Relaxed structures from a DFT study of SiMe3(OMe) adsorbed on bare Cu2O(111)

They can include metastable forms and reference structures, such as a clean host or a free molecule. Learned potentials proposed many of the starting structures, and made any amorphous part.

A slab (C4Cu64H12O33Si), relaxed in r2SCAN+rVV10 with the first 48 atoms held:
114
Lattice="11.9648 0 0 -5.9824 10.3618 0 0 0 30" pbc="T T F"
O 3.5 1.739 5
O 9.482 1.739 5
O 0.509 6.92 5
O 6.491 6.92 5
Cu -1.04 2.603 5.627
Cu 4.942 2.603 5.627
Cu -4.031 7.784 5.627
Cu 1.951 7.784 5.627
Cu 3.378 0.077 5.687
Cu 9.361 0.077 5.687
Cu 2.124 2.662 5.716
Cu 8.107 2.662 5.716
Cu 0.387 5.258 5.687
Cu 6.369 5.258 5.687
Cu -0.867 7.843 5.716
Cu 5.116 7.843 5.716
O 0.505 3.472 6.111
O 6.487 3.472 6.111
O -2.486 8.653 6.111
O 3.496 8.653 6.111
Cu -2.011 4.684 6.224
Cu 3.971 4.684 6.224
Cu -5.002 9.865 6.224
Cu 0.98 9.865 6.224
O -0.15 0.395 7.472
O 5.833 0.395 7.472
O -3.141 5.576 7.472
O 2.841 5.576 7.472
Cu 0.05 3.676 7.914
Cu 6.032 3.676 7.914
Cu -2.941 8.857 7.914
Cu 3.041 8.857 7.914
Cu 1.334 1.229 8.211
Cu 4.325 1.218 8.158
Cu 7.316 1.229 8.211
Cu 10.307 1.218 8.158
Cu -1.658 6.41 8.211
Cu 1.334 6.399 8.158
Cu 4.325 6.41 8.211
Cu 7.316 6.399 8.158
Cu 2.772 3.872 8.253
Cu 8.754 3.872 8.253
Cu -0.219 9.053 8.253
Cu 5.763 9.053 8.253
O 2.842 2.11 8.836
O 8.824 2.11 8.836
O -0.149 7.291 8.836
O 5.833 7.291 8.836
O 5.77 3.922 9.737
O 2.665 8.823 9.732
O -3.214 9.094 9.742
O -0.179 3.756 9.758
Cu -1.669 4.732 10.281
Cu -4.805 9.862 10.313
Cu 1.257 9.889 10.302
Cu -0.274 2.011 10.388
Cu 5.802 2.205 10.435
Cu 7.278 4.806 10.364
Cu -3.162 7.377 10.433
Cu 4.15 9.68 10.432
Cu -1.705 9.971 10.369
Cu 1.31 4.558 10.542
Cu 4.27 4.692 10.514
Cu 2.726 7.128 10.5
Cu 8.741 1.833 10.658
Cu 2.95 2.112 10.668
Cu -0.225 7.024 10.661
Cu 5.881 7.311 10.661
O 11.587 0.274 11.031
O 5.787 0.462 11.027
O -3.15 5.629 11.002
O 2.761 5.444 11.299
Cu 9.045 4.393 12.413
O 8.657 1.478 12.483
O 3.061 2.086 12.513
O -0.377 6.653 12.483
O 5.953 7.367 12.492
Cu 0.002 9.603 12.456
Cu 0.651 0.254 12.621
Cu 1.311 2.621 12.797
Cu 4.603 3.066 12.794
Cu -0.425 4.843 12.839
Cu 6.003 5.534 12.776
Cu 4.198 7.917 12.754
Cu 3.048 0.292 12.945
Cu 10.211 2.36 12.938
Cu 7.36 2.726 12.868
Cu -1.681 7.893 12.885
Cu -4.462 8.293 12.874
Cu 2.51 10.047 12.883
Cu 1.149 7.561 12.977
Cu 3.193 5.421 13.119
O -0.257 3.171 13.516
O 6.095 3.857 13.452
O 2.632 8.381 13.565
O -2.942 8.971 13.583
H 1.386 4.159 15.013
H 5.831 7.133 14.973
H 2.868 3.161 15.077
O 3.167 5.227 15.056
C 2.383 4.069 15.443
H 4.383 8.092 15.351
C 5.074 7.337 15.733
H 5.896 4.136 15.846
Si 4.182 5.823 16.305
H 2.297 4.02 16.529
H 5.59 7.761 16.601
C 5.353 4.451 16.742
H 4.844 3.579 17.157
H 2.284 6.987 17.367
H 6.08 4.791 17.485
C 3.059 6.299 17.715
H 2.572 5.459 18.211
H 3.645 6.824 18.474

A slab (C4Cu64H12O33Si), relaxed in r2SCAN+rVV10 with the first 48 atoms held:
114
Lattice="11.9648 0 0 -5.9824 10.3618 0 0 0 30" pbc="T T F"
O 3.5 1.739 5
O 9.482 1.739 5
O 0.509 6.92 5
O 6.491 6.92 5
Cu -1.04 2.603 5.627
Cu 4.942 2.603 5.627
Cu -4.031 7.784 5.627
Cu 1.951 7.784 5.627
Cu 3.378 0.077 5.687
Cu 9.361 0.077 5.687
Cu 2.124 2.662 5.716
Cu 8.107 2.662 5.716
Cu 0.387 5.258 5.687
Cu 6.369 5.258 5.687
Cu -0.867 7.843 5.716
Cu 5.116 7.843 5.716
O 0.505 3.472 6.111
O 6.487 3.472 6.111
O -2.486 8.653 6.111
O 3.496 8.653 6.111
Cu -2.011 4.684 6.224
Cu 3.971 4.684 6.224
Cu -5.002 9.865 6.224
Cu 0.98 9.865 6.224
O -0.15 0.395 7.472
O 5.833 0.395 7.472
O -3.141 5.576 7.472
O 2.841 5.576 7.472
Cu 0.05 3.676 7.914
Cu 6.032 3.676 7.914
Cu -2.941 8.857 7.914
Cu 3.041 8.857 7.914
Cu 1.334 1.229 8.211
Cu 4.325 1.218 8.158
Cu 7.316 1.229 8.211
Cu 10.307 1.218 8.158
Cu -1.658 6.41 8.211
Cu 1.334 6.399 8.158
Cu 4.325 6.41 8.211
Cu 7.316 6.399 8.158
Cu 2.772 3.872 8.253
Cu 8.754 3.872 8.253
Cu -0.219 9.053 8.253
Cu 5.763 9.053 8.253
O 2.842 2.11 8.836
O 8.824 2.11 8.836
O -0.149 7.291 8.836
O 5.833 7.291 8.836
O 5.778 3.917 9.739
O 2.663 8.832 9.733
O -3.216 9.099 9.74
O -0.186 3.753 9.757
Cu -1.67 4.736 10.284
Cu -4.807 9.865 10.314
Cu 1.252 9.89 10.305
Cu -0.279 2.009 10.388
Cu 5.804 2.202 10.441
Cu 7.281 4.809 10.364
Cu -3.162 7.384 10.433
Cu 4.15 9.684 10.433
Cu -1.708 9.973 10.372
Cu 1.305 4.558 10.53
Cu 4.275 4.689 10.505
Cu 2.725 7.134 10.49
Cu 8.731 1.833 10.659
Cu 2.949 2.115 10.67
Cu -0.222 7.026 10.662
Cu 5.886 7.314 10.659
O 11.586 0.275 11.037
O 5.783 0.46 11.035
O -3.148 5.637 11.003
O 2.761 5.445 11.274
Cu 9.025 4.387 12.405
O 8.641 1.472 12.484
O 3.058 2.093 12.518
O -0.367 6.659 12.484
O 5.96 7.37 12.489
Cu 0.011 9.61 12.47
Cu 0.656 0.253 12.623
Cu 1.309 2.623 12.801
Cu 4.598 3.073 12.811
Cu -0.437 4.843 12.816
Cu 6.005 5.534 12.771
Cu 4.208 7.92 12.762
Cu 10.198 2.356 12.928
Cu 7.347 2.723 12.878
Cu -1.672 7.898 12.886
Cu -4.456 8.294 12.879
Cu 2.513 10.043 12.9
Cu 3.05 0.298 12.951
Cu 1.161 7.565 12.981
Cu 3.228 5.435 13.084
O -0.269 3.171 13.498
O 6.092 3.863 13.464
O 2.646 8.377 13.585
O -2.935 8.975 13.584
H 1.276 4.469 14.914
O 3.195 5.275 15.022
H 5.078 7.965 15.038
H 2.592 3.293 15.196
H 6.092 6.514 15.185
C 2.216 4.29 15.436
C 5.356 7.139 15.697
H 2.27 7.978 16.168
Si 3.902 6.168 16.3
H 2.04 4.357 16.511
H 5.846 7.571 16.576
C 2.575 7.287 16.959
H 5.166 4.197 17.053
H 1.691 6.745 17.302
C 4.508 4.92 17.543
H 2.948 7.877 17.801
H 3.719 4.369 18.056
H 5.097 5.431 18.309

A slab (C4Cu64H12O33Si), relaxed in r2SCAN+rVV10 with the first 48 atoms held:
114
Lattice="11.9648 0 0 -5.9824 10.3618 0 0 0 30" pbc="T T F"
O 3.5 1.739 5
O 9.482 1.739 5
O 0.509 6.92 5
O 6.491 6.92 5
Cu -1.04 2.603 5.627
Cu 4.942 2.603 5.627
Cu -4.031 7.784 5.627
Cu 1.951 7.784 5.627
Cu 3.378 0.077 5.687
Cu 9.361 0.077 5.687
Cu 2.124 2.662 5.716
Cu 8.107 2.662 5.716
Cu 0.387 5.258 5.687
Cu 6.369 5.258 5.687
Cu -0.867 7.843 5.716
Cu 5.116 7.843 5.716
O 0.505 3.472 6.111
O 6.487 3.472 6.111
O -2.486 8.653 6.111
O 3.496 8.653 6.111
Cu -2.011 4.684 6.224
Cu 3.971 4.684 6.224
Cu -5.002 9.865 6.224
Cu 0.98 9.865 6.224
O -0.15 0.395 7.472
O 5.833 0.395 7.472
O -3.141 5.576 7.472
O 2.841 5.576 7.472
Cu 0.05 3.676 7.914
Cu 6.032 3.676 7.914
Cu -2.941 8.857 7.914
Cu 3.041 8.857 7.914
Cu 1.334 1.229 8.211
Cu 4.325 1.218 8.158
Cu 7.316 1.229 8.211
Cu 10.307 1.218 8.158
Cu -1.658 6.41 8.211
Cu 1.334 6.399 8.158
Cu 4.325 6.41 8.211
Cu 7.316 6.399 8.158
Cu 2.772 3.872 8.253
Cu 8.754 3.872 8.253
Cu -0.219 9.053 8.253
Cu 5.763 9.053 8.253
O 2.842 2.11 8.836
O 8.824 2.11 8.836
O -0.149 7.291 8.836
O 5.833 7.291 8.836
O 5.717 3.907 9.738
O -3.296 8.93 9.737
O 2.724 9.118 9.727
O -0.174 3.626 9.759
Cu 1.256 4.686 10.296
Cu 7.316 4.67 10.308
Cu -1.797 9.907 10.256
Cu 5.691 2.193 10.436
Cu -1.64 4.51 10.448
Cu 4.222 4.798 10.374
Cu -3.17 7.192 10.374
Cu 2.713 7.394 10.409
Cu 1.224 10.004 10.368
Cu -0.194 1.93 10.527
Cu -4.761 9.752 10.521
Cu 4.232 9.868 10.527
Cu 2.808 1.862 10.655
Cu 8.707 2.146 10.665
Cu -0.223 7.009 10.655
Cu 5.618 7.285 10.663
O 5.659 0.445 11.003
O -3.101 5.461 11.028
O 2.7 5.65 11.002
O 11.74 0.238 11.317
Cu -0.613 9.572 12.406
O 2.888 1.502 12.47
O 8.554 2.229 12.502
Cu 2.515 4.474 12.471
O -0.233 6.665 12.485
O 5.4 7.281 12.505
Cu 7.815 5.529 12.601
Cu 8.417 0.39 12.692
Cu 10.289 2.762 12.838
Cu 1.081 7.907 12.829
Cu 3.857 8.251 12.754
Cu -3.097 10.033 12.789
Cu 4.196 2.744 12.868
Cu 6.999 3.156 12.863
Cu -0.011 4.887 12.91
Cu 5.425 5.49 12.949
Cu -1.79 7.546 12.94
Cu 7.101 7.86 12.912
Cu 1.361 2.419 12.957
Cu 11.665 0.203 13.171
O 2.351 9.063 13.345
O -3.263 8.383 13.547
O -0.103 3.228 13.618
O 5.466 3.806 13.576
H 2.574 1.361 15.041
H 3.534 9.877 15.013
O 11.478 0.2 15.091
H 9.697 1.285 15.196
H -3.38 9.963 15.313
C 10.083 0.308 15.496
C 2.342 0.567 15.755
H 0.101 2.993 16.081
Si 0.597 0.614 16.358
H 10.006 0.205 16.579
H 2.988 0.718 16.625
C 0.127 2.314 16.938
H 6.57 8.677 17.244
H -0.846 2.347 17.432
H 0.87 2.686 17.648
C 6.369 9.665 17.666
H 5.379 9.641 18.124
H -4.872 9.833 18.467

A slab (C4Cu64H12O33Si), relaxed in r2SCAN+rVV10 with the first 48 atoms held:
114
Lattice="11.9648 0 0 -5.9824 10.3618 0 0 0 30" pbc="T T F"
O 3.5 1.739 5
O 9.482 1.739 5
O 0.509 6.92 5
O 6.491 6.92 5
Cu -1.04 2.603 5.627
Cu 4.942 2.603 5.627
Cu -4.031 7.784 5.627
Cu 1.951 7.784 5.627
Cu 3.378 0.077 5.687
Cu 9.361 0.077 5.687
Cu 2.124 2.662 5.716
Cu 8.107 2.662 5.716
Cu 0.387 5.258 5.687
Cu 6.369 5.258 5.687
Cu -0.867 7.843 5.716
Cu 5.116 7.843 5.716
O 0.505 3.472 6.111
O 6.487 3.472 6.111
O -2.486 8.653 6.111
O 3.496 8.653 6.111
Cu -2.011 4.684 6.224
Cu 3.971 4.684 6.224
Cu -5.002 9.865 6.224
Cu 0.98 9.865 6.224
O -0.15 0.395 7.472
O 5.833 0.395 7.472
O -3.141 5.576 7.472
O 2.841 5.576 7.472
Cu 0.05 3.676 7.914
Cu 6.032 3.676 7.914
Cu -2.941 8.857 7.914
Cu 3.041 8.857 7.914
Cu 1.334 1.229 8.211
Cu 4.325 1.218 8.158
Cu 7.316 1.229 8.211
Cu 10.307 1.218 8.158
Cu -1.658 6.41 8.211
Cu 1.334 6.399 8.158
Cu 4.325 6.41 8.211
Cu 7.316 6.399 8.158
Cu 2.772 3.872 8.253
Cu 8.754 3.872 8.253
Cu -0.219 9.053 8.253
Cu 5.763 9.053 8.253
O 2.842 2.11 8.836
O 8.824 2.11 8.836
O -0.149 7.291 8.836
O 5.833 7.291 8.836
O -0.212 3.92 9.738
O -3.318 8.823 9.732
O 2.768 9.094 9.741
O 5.803 3.756 9.758
Cu 4.314 4.733 10.281
Cu -4.726 9.888 10.301
Cu 1.177 9.862 10.314
Cu 5.708 2.011 10.388
Cu -0.181 2.203 10.436
Cu 1.295 4.805 10.364
Cu 2.82 7.377 10.433
Cu -1.832 9.68 10.432
Cu 4.277 9.971 10.37
Cu 7.292 4.558 10.54
Cu -1.712 4.691 10.514
Cu -3.256 7.128 10.5
Cu 2.756 1.831 10.658
Cu 8.931 2.111 10.668
Cu 5.759 7.025 10.662
Cu -0.102 7.31 10.66
O 5.604 0.274 11.031
O -0.196 0.46 11.028
O 2.832 5.63 11.002
O 8.744 5.443 11.297
Cu 3.058 4.388 12.409
O 2.671 1.472 12.482
O 9.039 2.085 12.514
O 5.609 6.653 12.483
O -0.029 7.364 12.492
Cu 5.989 9.601 12.457
Cu 6.631 0.25 12.623
Cu 7.289 2.619 12.796
Cu -1.384 3.064 12.796
Cu 5.554 4.842 12.834
Cu 0.02 5.53 12.772
Cu -1.781 7.915 12.761
Cu 9.028 0.29 12.946
Cu 4.224 2.357 12.936
Cu 1.374 2.721 12.867
Cu 4.304 7.893 12.884
Cu 1.521 8.29 12.874
Cu -3.471 10.043 12.888
Cu 7.136 7.56 12.981
Cu -2.788 5.422 13.116
O 5.72 3.17 13.512
O 0.11 3.854 13.451
O -3.346 8.378 13.573
O 3.041 8.969 13.582
H 7.334 4.213 15.004
H -0.105 7.065 14.974
H 8.787 3.175 15.079
O -2.821 5.232 15.054
H -1.529 8.063 15.343
C 8.326 4.098 15.44
C -0.859 7.291 15.73
H -0.116 4.078 15.848
Si -1.792 5.802 16.304
H 8.234 4.054 16.526
H -0.336 7.704 16.599
C -0.659 4.4 16.742
H -1.194 3.537 17.146
H -3.66 7.017 17.362
H 0.069 4.716 17.493
C -2.904 6.31 17.712
H 8.553 5.484 18.21
H -2.303 6.822 18.469

A slab (C4Cu64H12O33Si), relaxed in r2SCAN+rVV10 with the first 48 atoms held:
114
Lattice="11.9648 0 0 -5.9824 10.3618 0 0 0 30" pbc="T T F"
O 3.5 1.739 5
O 9.482 1.739 5
O 0.509 6.92 5
O 6.491 6.92 5
Cu -1.04 2.603 5.627
Cu 4.942 2.603 5.627
Cu -4.031 7.784 5.627
Cu 1.951 7.784 5.627
Cu 3.378 0.077 5.687
Cu 9.361 0.077 5.687
Cu 2.124 2.662 5.716
Cu 8.107 2.662 5.716
Cu 0.387 5.258 5.687
Cu 6.369 5.258 5.687
Cu -0.867 7.843 5.716
Cu 5.116 7.843 5.716
O 0.505 3.472 6.111
O 6.487 3.472 6.111
O -2.486 8.653 6.111
O 3.496 8.653 6.111
Cu -2.011 4.684 6.224
Cu 3.971 4.684 6.224
Cu -5.002 9.865 6.224
Cu 0.98 9.865 6.224
O -0.15 0.395 7.472
O 5.833 0.395 7.472
O -3.141 5.576 7.472
O 2.841 5.576 7.472
Cu 0.05 3.676 7.914
Cu 6.032 3.676 7.914
Cu -2.941 8.857 7.914
Cu 3.041 8.857 7.914
Cu 1.334 1.229 8.211
Cu 4.325 1.218 8.158
Cu 7.316 1.229 8.211
Cu 10.307 1.218 8.158
Cu -1.658 6.41 8.211
Cu 1.334 6.399 8.158
Cu 4.325 6.41 8.211
Cu 7.316 6.399 8.158
Cu 2.772 3.872 8.253
Cu 8.754 3.872 8.253
Cu -0.219 9.053 8.253
Cu 5.763 9.053 8.253
O 2.842 2.11 8.836
O 8.824 2.11 8.836
O -0.149 7.291 8.836
O 5.833 7.291 8.836
O -0.224 3.807 9.744
O 5.738 3.801 9.737
O 2.728 8.909 9.74
O -3.233 9.001 9.74
Cu 7.251 4.738 10.284
Cu 1.239 9.861 10.292
Cu 4.236 9.866 10.255
Cu -0.245 2.085 10.438
Cu 5.759 2.079 10.425
Cu -1.7 4.724 10.37
Cu 2.769 7.193 10.448
Cu -3.205 7.279 10.433
Cu -4.714 9.9 10.401
Cu -1.735 9.858 10.43
Cu 1.285 4.636 10.451
Cu 4.249 4.615 10.475
Cu 8.811 1.776 10.665
Cu 2.774 2.03 10.664
Cu 5.831 7.028 10.669
Cu -0.201 7.133 10.663
O 11.694 0.347 11.051
O 5.758 0.352 11.08
O 8.761 5.545 11.06
O 2.777 5.487 11.181
Cu 8.568 4.112 12.292
Cu 5.444 9.358 12.345
O 8.869 1.192 12.455
O 2.707 1.98 12.501
O 5.953 6.586 12.477
O -0.261 6.955 12.506
Cu 0.318 9.721 12.604
Cu 2.697 0.151 12.747
Cu 4.418 2.604 12.796
Cu 1.082 2.804 12.787
Cu -0.324 5.141 12.845
Cu 7.329 7.796 12.76
Cu -1.735 8.033 12.774
Cu 10.198 2.407 12.877
Cu 6.102 4.776 12.864
Cu 7.383 2.156 12.966
Cu 2.358 5.076 12.971
Cu 2.889 9.789 13.009
Cu 4.417 7.386 13.125
Cu 1.362 7.607 13.052
O -3.261 8.814 13.341
O -0.45 3.461 13.492
O 5.981 3.106 13.56
O 2.917 8.151 13.791
H 3.23 4.172 14.375
H 2.329 5.774 14.767
C 2.735 4.811 15.146
H 6.676 7.537 15.258
O 5.092 6.236 15.363
H 1.921 4.239 15.592
H 7.122 5.848 15.595
C 6.389 6.634 15.803
H 5.48 3.261 15.979
Si 4.129 5.277 16.316
C 5.057 3.763 16.854
H 6.398 6.861 16.874
H 4.402 3.06 17.374
H 2.926 7.144 17.381
H 5.875 4.013 17.534
C 3.456 6.259 17.743
H 2.758 5.663 18.336
H 4.25 6.593 18.414

A slab (C4Cu64H12O33Si), relaxed in r2SCAN+rVV10 with the first 48 atoms held:
114
Lattice="11.9648 0 0 -5.9824 10.3618 0 0 0 30" pbc="T T F"
O 3.5 1.739 5
O 9.482 1.739 5
O 0.509 6.92 5
O 6.491 6.92 5
Cu -1.04 2.603 5.627
Cu 4.942 2.603 5.627
Cu -4.031 7.784 5.627
Cu 1.951 7.784 5.627
Cu 3.378 0.077 5.687
Cu 9.361 0.077 5.687
Cu 2.124 2.662 5.716
Cu 8.107 2.662 5.716
Cu 0.387 5.258 5.687
Cu 6.369 5.258 5.687
Cu -0.867 7.843 5.716
Cu 5.116 7.843 5.716
O 0.505 3.472 6.111
O 6.487 3.472 6.111
O -2.486 8.653 6.111
O 3.496 8.653 6.111
Cu -2.011 4.684 6.224
Cu 3.971 4.684 6.224
Cu -5.002 9.865 6.224
Cu 0.98 9.865 6.224
O -0.15 0.395 7.472
O 5.833 0.395 7.472
O -3.141 5.576 7.472
O 2.841 5.576 7.472
Cu 0.05 3.676 7.914
Cu 6.032 3.676 7.914
Cu -2.941 8.857 7.914
Cu 3.041 8.857 7.914
Cu 1.334 1.229 8.211
Cu 4.325 1.218 8.158
Cu 7.316 1.229 8.211
Cu 10.307 1.218 8.158
Cu -1.658 6.41 8.211
Cu 1.334 6.399 8.158
Cu 4.325 6.41 8.211
Cu 7.316 6.399 8.158
Cu 2.772 3.872 8.253
Cu 8.754 3.872 8.253
Cu -0.219 9.053 8.253
Cu 5.763 9.053 8.253
O 2.842 2.11 8.836
O 8.824 2.11 8.836
O -0.149 7.291 8.836
O 5.833 7.291 8.836
O -0.327 3.643 9.732
O 5.759 3.913 9.741
O -3.203 9.104 9.737
O 2.812 8.937 9.758
Cu -1.734 4.709 10.301
Cu 4.169 4.681 10.313
Cu 1.322 9.913 10.282
Cu 5.811 2.196 10.434
Cu 1.158 4.499 10.433
Cu 7.268 4.791 10.368
Cu 2.716 7.192 10.388
Cu -3.172 7.387 10.435
Cu -1.695 9.987 10.364
Cu -0.266 1.947 10.499
Cu 4.301 9.739 10.541
Cu -4.704 9.874 10.513
Cu 8.747 1.843 10.661
Cu 2.891 2.131 10.661
Cu -0.232 7.014 10.657
Cu 5.941 7.294 10.667
O 5.824 0.449 11.003
O 2.613 5.455 11.031
O -3.187 5.643 11.026
O 11.735 0.263 11.298
Cu 0.073 9.576 12.416
O 8.593 1.471 12.482
O 2.962 2.189 12.493
Cu 8.974 4.422 12.455
O -0.315 6.66 12.483
O 6.054 7.269 12.513
Cu 3.644 5.438 12.62
Cu 1.206 2.737 12.749
Cu 3.014 0.357 12.775
Cu 4.304 7.804 12.797
Cu -4.369 8.249 12.792
Cu 2.566 10.023 12.841
Cu 7.291 2.713 12.885
Cu 4.513 3.115 12.874
Cu -0.483 4.867 12.88
Cu 6.04 5.475 12.945
Cu 1.239 7.542 12.938
Cu -1.613 7.908 12.865
Cu 10.119 2.379 12.975
Cu 0.204 0.24 13.117
O -2.876 9.041 13.448
O 2.736 8.351 13.518
O -0.361 3.2 13.559
O 6.032 3.792 13.584
H 2.821 1.983 14.971
H 4.389 9.329 15.007
O 0.183 0.043 15.053
H 5.876 8.338 15.075
H 1.361 2.922 15.356
C 5.386 9.244 15.44
C 2.064 2.175 15.734
H -3.046 9.351 15.828
Si 1.196 0.645 16.302
H 5.298 9.196 16.526
H 2.577 2.602 16.602
C -3.593 9.651 16.727
H -4.09 8.768 17.135
H -0.73 1.754 17.378
H -2.872 9.997 17.471
C 0.072 1.094 17.72
H 11.584 0.24 18.225
H 0.649 1.642 18.47

A slab (C4Cu64H12O33Si), relaxed in r2SCAN+rVV10 with the first 48 atoms held:
114
Lattice="11.9648 0 0 -5.9824 10.3618 0 0 0 30" pbc="T T F"
O 3.5 1.739 5
O 9.482 1.739 5
O 0.509 6.92 5
O 6.491 6.92 5
Cu -1.04 2.603 5.627
Cu 4.942 2.603 5.627
Cu -4.031 7.784 5.627
Cu 1.951 7.784 5.627
Cu 3.378 0.077 5.687
Cu 9.361 0.077 5.687
Cu 2.124 2.662 5.716
Cu 8.107 2.662 5.716
Cu 0.387 5.258 5.687
Cu 6.369 5.258 5.687
Cu -0.867 7.843 5.716
Cu 5.116 7.843 5.716
O 0.505 3.472 6.111
O 6.487 3.472 6.111
O -2.486 8.653 6.111
O 3.496 8.653 6.111
Cu -2.011 4.684 6.224
Cu 3.971 4.684 6.224
Cu -5.002 9.865 6.224
Cu 0.98 9.865 6.224
O -0.15 0.395 7.472
O 5.833 0.395 7.472
O -3.141 5.576 7.472
O 2.841 5.576 7.472
Cu 0.05 3.676 7.914
Cu 6.032 3.676 7.914
Cu -2.941 8.857 7.914
Cu 3.041 8.857 7.914
Cu 1.334 1.229 8.211
Cu 4.325 1.218 8.158
Cu 7.316 1.229 8.211
Cu 10.307 1.218 8.158
Cu -1.658 6.41 8.211
Cu 1.334 6.399 8.158
Cu 4.325 6.41 8.211
Cu 7.316 6.399 8.158
Cu 2.772 3.872 8.253
Cu 8.754 3.872 8.253
Cu -0.219 9.053 8.253
Cu 5.763 9.053 8.253
O 2.842 2.11 8.836
O 8.824 2.11 8.836
O -0.149 7.291 8.836
O 5.833 7.291 8.836
O -0.327 3.649 9.733
O 5.758 3.916 9.741
O -3.197 9.097 9.738
O 2.807 8.933 9.757
Cu -1.738 4.708 10.304
Cu 4.168 4.683 10.313
Cu 1.322 9.915 10.283
Cu 5.812 2.2 10.433
Cu 1.16 4.503 10.432
Cu 7.267 4.79 10.372
Cu 2.713 7.189 10.388
Cu -3.17 7.381 10.441
Cu -1.693 9.989 10.364
Cu -0.266 1.952 10.492
Cu 4.298 9.738 10.531
Cu -4.699 9.87 10.506
Cu 8.755 1.845 10.662
Cu 2.892 2.134 10.659
Cu -0.242 7.011 10.658
Cu 5.941 7.294 10.67
O 5.825 0.454 11.003
O 2.613 5.455 11.037
O -3.189 5.638 11.035
O 11.736 0.264 11.277
Cu 0.054 9.564 12.404
O 8.612 1.475 12.485
O 2.967 2.188 12.488
Cu 8.985 4.423 12.467
O -0.332 6.649 12.483
O 6.05 7.269 12.518
Cu 3.647 5.431 12.624
Cu 3.012 0.35 12.763
Cu 1.218 2.736 12.775
Cu 4.301 7.8 12.805
Cu -4.376 8.25 12.813
Cu 2.556 10.02 12.815
Cu 7.303 2.712 12.884
Cu 4.518 3.111 12.877
Cu -0.477 4.859 12.902
Cu 6.042 5.474 12.949
Cu 1.225 7.532 12.928
Cu -1.625 7.9 12.875
Cu 10.139 2.381 12.984
Cu 0.248 0.246 13.085
O 2.723 8.348 13.498
O -2.88 9.041 13.459
O -0.345 3.195 13.593
O 6.04 3.788 13.582
H 4.216 9.797 14.947
O 0.215 0.076 15.024
H 2.212 2.672 15.027
H 5.436 8.509 15.13
H 3.156 1.178 15.198
C 5.153 9.52 15.43
C 2.448 1.844 15.699
H -0.62 2.809 16.145
Si 0.949 0.946 16.304
H 5.019 9.548 16.512
H 2.954 2.266 16.573
C -0.335 2.122 16.947
H -3.872 9.282 17.084
H 10.73 1.614 17.3
C -4.493 10.043 17.562
H 0.06 2.712 17.778
H -5.31 9.541 18.081
H 2.102 0.174 18.322

A slab (C4Cu64H12O33Si), relaxed in r2SCAN+rVV10 with the first 48 atoms held:
114
Lattice="11.9648 0 0 -5.9824 10.3618 0 0 0 30" pbc="T T F"
O 3.5 1.739 5
O 9.482 1.739 5
O 0.509 6.92 5
O 6.491 6.92 5
Cu -1.04 2.603 5.627
Cu 4.942 2.603 5.627
Cu -4.031 7.784 5.627
Cu 1.951 7.784 5.627
Cu 3.378 0.077 5.687
Cu 9.361 0.077 5.687
Cu 2.124 2.662 5.716
Cu 8.107 2.662 5.716
Cu 0.387 5.258 5.687
Cu 6.369 5.258 5.687
Cu -0.867 7.843 5.716
Cu 5.116 7.843 5.716
O 0.505 3.472 6.111
O 6.487 3.472 6.111
O -2.486 8.653 6.111
O 3.496 8.653 6.111
Cu -2.011 4.684 6.224
Cu 3.971 4.684 6.224
Cu -5.002 9.865 6.224
Cu 0.98 9.865 6.224
O -0.15 0.395 7.472
O 5.833 0.395 7.472
O -3.141 5.576 7.472
O 2.841 5.576 7.472
Cu 0.05 3.676 7.914
Cu 6.032 3.676 7.914
Cu -2.941 8.857 7.914
Cu 3.041 8.857 7.914
Cu 1.334 1.229 8.211
Cu 4.325 1.218 8.158
Cu 7.316 1.229 8.211
Cu 10.307 1.218 8.158
Cu -1.658 6.41 8.211
Cu 1.334 6.399 8.158
Cu 4.325 6.41 8.211
Cu 7.316 6.399 8.158
Cu 2.772 3.872 8.253
Cu 8.754 3.872 8.253
Cu -0.219 9.053 8.253
Cu 5.763 9.053 8.253
O 2.842 2.11 8.836
O 8.824 2.11 8.836
O -0.149 7.291 8.836
O 5.833 7.291 8.836
O -0.328 3.647 9.732
O 5.76 3.916 9.741
O -3.197 9.103 9.738
O 2.808 8.932 9.758
Cu -1.736 4.709 10.304
Cu 4.168 4.682 10.313
Cu 1.321 9.912 10.284
Cu 5.813 2.2 10.433
Cu 1.16 4.499 10.435
Cu 7.268 4.792 10.37
Cu 2.715 7.189 10.39
Cu -3.169 7.387 10.438
Cu -1.691 9.989 10.366
Cu -0.267 1.949 10.49
Cu 4.297 9.737 10.535
Cu -4.701 9.871 10.507
Cu 8.745 1.842 10.661
Cu 2.9 2.13 10.66
Cu -0.234 7.017 10.659
Cu 5.944 7.295 10.668
O 5.827 0.453 11.004
O 2.614 5.453 11.037
O -3.187 5.643 11.03
O 11.734 0.263 11.282
Cu 0.066 9.579 12.417
O 8.595 1.474 12.482
O 2.974 2.188 12.491
Cu 8.973 4.428 12.464
O -0.318 6.662 12.485
O 6.058 7.273 12.515
Cu 3.653 5.438 12.62
Cu 1.214 2.737 12.732
Cu 3.024 0.356 12.782
Cu 4.308 7.806 12.802
Cu -4.364 8.252 12.8
Cu 2.565 10.024 12.836
Cu 7.296 2.716 12.891
Cu 4.519 3.115 12.883
Cu -0.478 4.869 12.879
Cu 1.238 7.545 12.936
Cu -1.614 7.911 12.876
Cu 10.125 2.381 12.964
Cu 6.047 5.479 12.95
Cu 0.243 0.248 13.09
O 2.737 8.353 13.515
O -2.875 9.043 13.461
O -0.351 3.197 13.551
O 6.038 3.797 13.592
O 0.263 0.057 15.026
H 1.941 2.898 15.007
H 5.734 8.412 15.032
H 4.35 9.54 15.045
H 3.014 1.502 15.234
C 5.352 9.353 15.433
C 2.233 2.108 15.702
H -0.953 2.746 15.983
Si 0.811 1.079 16.287
H 5.315 9.285 16.521
H 2.676 2.59 16.58
C -0.643 2.105 16.812
H 10.471 1.487 17.11
H -3.865 9.574 17.24
C -4.545 10.328 17.648
H -0.387 2.744 17.661
H -5.322 9.817 18.216
H 2.009 0.57 18.357
